Relaxed structures: CuZn(110) on SiO2(111) (α-cristobalite structure)

The metal film is strained to fit the substrate, and the learned potential PET-MAD placed it. DFT then relaxed the substrate's upper half and the film's two nearest planes, with the rest of the film rigid.

The substrate's slab alone (64 O and 32 Si atoms), relaxed in r2SCAN+rVV10:
96
Lattice="6.9253 0 0 0 15.1651 0 0 0 31.1852" pbc="T T F"
O 4.514 3.784 5.529
O 6.15 6.009 5.5
O 1.052 11.367 5.529
O 2.687 13.591 5.5
Si 4.799 5.378 5.773
Si 1.336 12.96 5.773
O 5.914 1.303 6.311
O 3.511 6.261 6.253
O 2.451 8.885 6.311
O 0.048 13.843 6.253
Si 4.87 2.553 6.587
Si 1.407 10.136 6.587
O 3.436 1.875 6.882
O 6.899 9.458 6.882
Si 6.654 0.058 7.12
Si 3.191 7.641 7.12
O 1.179 0.565 7.672
O 4.642 8.147 7.672
O 1.288 3.142 7.767
O 5.54 3.483 7.754
O 4.75 10.724 7.767
O 2.077 11.066 7.754
Si 2.195 1.812 7.913
Si 5.657 9.394 7.913
O 2.214 7.22 8.347
O 5.677 14.803 8.347
Si 0.019 3.789 8.517
Si 3.481 11.372 8.517
O 0.3 5.366 8.651
O 3.763 12.949 8.651
O 2.909 1.812 9.361
Si 1.39 6.3 9.413
O 6.372 9.394 9.361
Si 4.853 13.882 9.413
O 6.722 3.077 9.959
O 3.259 10.66 9.959
O 2.387 5.367 10.265
O 5.85 12.949 10.265
O 0.516 7.231 10.412
O 3.979 14.813 10.412
Si 3.456 1.141 10.718
Si 6.918 8.723 10.718
O 4.715 4.555 10.861
O 1.253 12.137 10.861
Si 5.622 3.244 11.119
Si 2.159 10.826 11.119
O 4.715 1.932 11.377
O 1.253 9.515 11.377
Si 3.463 5.339 11.508
Si 0 12.921 11.508
O 2.287 1.164 11.8
O 5.75 8.747 11.8
O 4.037 6.788 11.879
O 0.574 14.37 11.879
O 6.459 3.417 12.506
O 2.997 11 12.506
Si 1.492 0.171 12.78
O 2.614 4.766 12.753
Si 4.955 7.754 12.78
O 6.077 12.348 12.753
O 0.463 1.091 13.596
O 3.925 8.673 13.596
O 5.988 6.953 13.717
O 2.526 14.535 13.717
Si 0.001 2.612 13.821
Si 3.464 10.195 13.821
Si 2.067 4.79 14.292
Si 5.53 12.372 14.292
O 1.197 3.441 14.521
O 4.66 11.023 14.521
O 5.65 2.414 14.792
O 1.221 6.073 14.797
O 2.187 9.996 14.792
O 4.684 13.656 14.797
O 3.479 4.674 15.104
O 0.016 12.257 15.104
Si 6.627 6.8 15.224
Si 3.165 14.382 15.224
O 3.947 0.614 15.828
O 0.484 8.196 15.828
O 5.99 5.356 15.923
O 2.527 12.939 15.923
O 1.664 0.118 15.954
O 5.127 7.7 15.954
Si 5.033 1.751 16.117
Si 1.57 9.334 16.117
Si 4.554 4.687 16.299
Si 1.092 12.27 16.299
Si 3.843 7.342 16.724
Si 0.38 14.925 16.724
O 4.636 3.155 16.928
O 1.173 10.738 16.928
O 6.205 0.872 16.973
O 2.742 8.455 16.973
O 3.793 5.852 17.315
O 0.331 13.434 17.315

The strained film alone (36 Cu and 36 Zn atoms), relaxed in r2SCAN+rVV10:
72
Lattice="6.9253 0 0 0 15.1651 0 0 0 31.1852" pbc="T T F"
Zn 3.343 0.882 19.431
Zn 5.651 2.567 19.431
Zn 1.035 4.252 19.431
Zn 3.343 5.937 19.431
Zn 5.651 7.622 19.431
Zn 1.035 9.307 19.431
Zn 3.343 10.992 19.431
Zn 5.651 12.677 19.431
Zn 1.035 14.362 19.431
Cu 5.651 0.039 19.639
Cu 1.034 1.724 19.639
Cu 3.343 3.409 19.639
Cu 5.651 5.094 19.639
Cu 1.034 6.779 19.639
Cu 3.343 8.464 19.639
Cu 5.651 10.149 19.639
Cu 1.034 11.834 19.639
Cu 3.343 13.519 19.639
Cu 2.187 0.041 21.598
Cu 4.496 1.726 21.598
Cu 6.804 3.411 21.598
Cu 2.187 5.096 21.598
Cu 4.496 6.781 21.598
Cu 6.804 8.466 21.598
Cu 2.187 10.151 21.598
Cu 4.496 11.836 21.598
Cu 6.804 13.521 21.598
Zn 6.804 0.884 21.661
Zn 2.187 2.569 21.661
Zn 4.496 4.254 21.661
Zn 6.804 5.939 21.661
Zn 2.187 7.624 21.661
Zn 4.496 9.309 21.661
Zn 6.804 10.994 21.661
Zn 2.187 12.679 21.661
Zn 4.496 14.364 21.661
Cu 5.65 0.042 23.708
Zn 3.342 0.884 23.708
Cu 1.033 1.726 23.708
Zn 5.65 2.569 23.708
Cu 3.342 3.412 23.708
Zn 1.033 4.254 23.708
Cu 5.65 5.096 23.708
Zn 3.342 5.939 23.708
Cu 1.033 6.782 23.708
Zn 5.65 7.624 23.708
Cu 3.342 8.467 23.708
Zn 1.033 9.309 23.708
Cu 5.65 10.152 23.708
Zn 3.342 10.994 23.708
Cu 1.033 11.837 23.708
Zn 5.65 12.679 23.708
Cu 3.342 13.522 23.708
Zn 1.033 14.364 23.708
Cu 2.187 0.042 25.763
Zn 6.804 0.884 25.763
Cu 4.496 1.726 25.763
Zn 2.187 2.569 25.763
Cu 6.804 3.412 25.763
Zn 4.496 4.254 25.763
Cu 2.187 5.096 25.763
Zn 6.804 5.939 25.763
Cu 4.496 6.782 25.763
Zn 2.187 7.624 25.763
Cu 6.804 8.466 25.763
Zn 4.496 9.309 25.763
Cu 2.187 10.152 25.763
Zn 6.804 10.994 25.763
Cu 4.496 11.836 25.763
Zn 2.187 12.679 25.763
Cu 6.804 13.522 25.763
Zn 4.496 14.364 25.763
